Relaxed point defects in CdSSe (P213)

Each is one defect in a periodic cell, named by the atoms that it adds and removes. Nearby atoms may have rearranged, and its site needn't be the most stable one. Unless it was free, the lattice is the bulk crystal's, which may come from another functional.

One interstitial H atom (Cd16HS16Se16, charge +1), loosely relaxed in r2SCAN+rVV10:
49
Lattice="6.4775 -6.4775 -6.4775 6.4775 6.4775 -6.4775 6.4775 -6.4775 6.4775" pbc="T T T"
Se 10.436 -2.523 -9.211
S 12.325 0.609 -9.067
Se 9.043 -5.816 -7.106
Se 15.528 -5.806 -7.132
S 13.582 -2.61 -7.106
Se 9.063 0.653 -7.122
S 7.106 3.864 -7.092
S 7.158 -2.603 -7.048
Cd 9.817 -3.22 -6.719
Cd 12.862 -0.08 -6.51
Cd 16.122 -3.173 -6.346
S 10.346 -7.088 -5.828
S 16.804 -7.096 -5.845
Se 5.865 -3.903 -5.773
Se 12.306 -3.904 -5.816
S 10.31 -0.685 -5.847
Se 5.814 2.578 -5.815
H 8.589 -2.723 -4.536
Se 7.157 -7.105 -3.901
Se 13.605 -7.135 -3.883
Se 7.089 -0.662 -3.894
S 9.105 2.586 -3.858
S 15.536 -3.852 -3.847
S 9.072 -3.745 -3.821
Cd 16.241 -6.354 -3.308
Cd 9.766 0.083 -3.306
Cd 9.806 -6.694 -3.226
Cd 13.023 -3.296 -3.16
Cd 6.602 3.16 -3.176
Cd 13.081 -9.782 -3.137
Cd 6.311 -3.285 -3.074
S 12.28 -5.84 -2.643
S 5.832 0.635 -2.592
Se 10.427 -9.191 -2.512
Se 3.786 -2.516 -2.54
Se 10.417 -2.534 -2.527
Se 9.042 -5.812 -0.702
S 7.097 -2.625 -0.624
Cd 12.881 -6.522 -0.096
Cd 6.422 -0.085 -0.061
Cd 12.853 -0.079 -0.081
Cd 3.18 -3.174 0.104
Cd 9.64 -3.167 0.077
S 10.337 -7.096 0.582
Se 5.822 -3.901 0.684
Se 7.153 -7.133 2.588
S 9.092 -3.865 2.588
Cd 9.795 -6.364 3.137
S 5.857 -5.845 3.86

One interstitial H atom (Cd16HS16Se16, charge -1), loosely relaxed in r2SCAN+rVV10:
49
Lattice="6.4775 -6.4775 -6.4775 6.4775 6.4775 -6.4775 6.4775 -6.4775 6.4775" pbc="T T T"
Se 13.531 -0.75 -10.415
Cd 9.768 0.147 -9.741
Se 10.373 -2.561 -9.088
S 12.329 0.609 -9.117
Se 15.498 -5.781 -7.116
S 13.546 -2.604 -7.125
Se 9.059 0.67 -7.128
S 7.217 3.855 -7.01
Cd 12.872 -0.057 -6.587
Cd 9.681 -3.197 -6.467
Cd 16.061 -3.137 -6.431
S 10.335 -0.649 -5.867
S 16.8 -6.981 -5.771
Se 12.298 -3.887 -5.797
Se 5.868 2.555 -5.812
H 7.987 -4.921 -4.974
S 8.763 -4.157 -4.196
Se 13.614 -7.097 -3.918
S 15.488 -3.808 -3.856
Se 7.176 -0.653 -3.925
S 9.121 2.536 -3.841
Cd 9.749 -6.423 -3.309
Cd 13.079 -9.701 -3.199
Cd 6.493 -3.267 -3.218
Cd 9.891 -0.021 -3.224
Cd 6.553 3.118 -3.171
Cd 12.955 -3.177 -3.073
S 12.297 -5.821 -2.653
Se 10.371 -9.046 -2.613
Se 3.884 -2.564 -2.595
S 5.852 0.602 -2.644
Se 10.507 -2.454 -2.481
Se 2.565 0.594 -0.787
Se 9.056 -5.754 -0.683
S 7.114 -2.608 -0.675
S 13.552 -9.079 -0.645
Cd 12.815 -0.128 -0.17
Cd 12.881 -6.551 -0.117
Cd 6.389 -0.073 -0.092
Cd 9.762 -3.038 -0.033
Cd 3.241 -3.176 0.116
Se 12.185 -10.376 0.548
S 10.335 -7.089 0.562
Se 5.847 -3.884 0.639
S 3.861 -0.608 0.571
Se 7.168 -7.073 2.524
S 9.126 -3.812 2.511
Cd 9.809 -6.376 3.075
S 5.954 -5.732 3.817
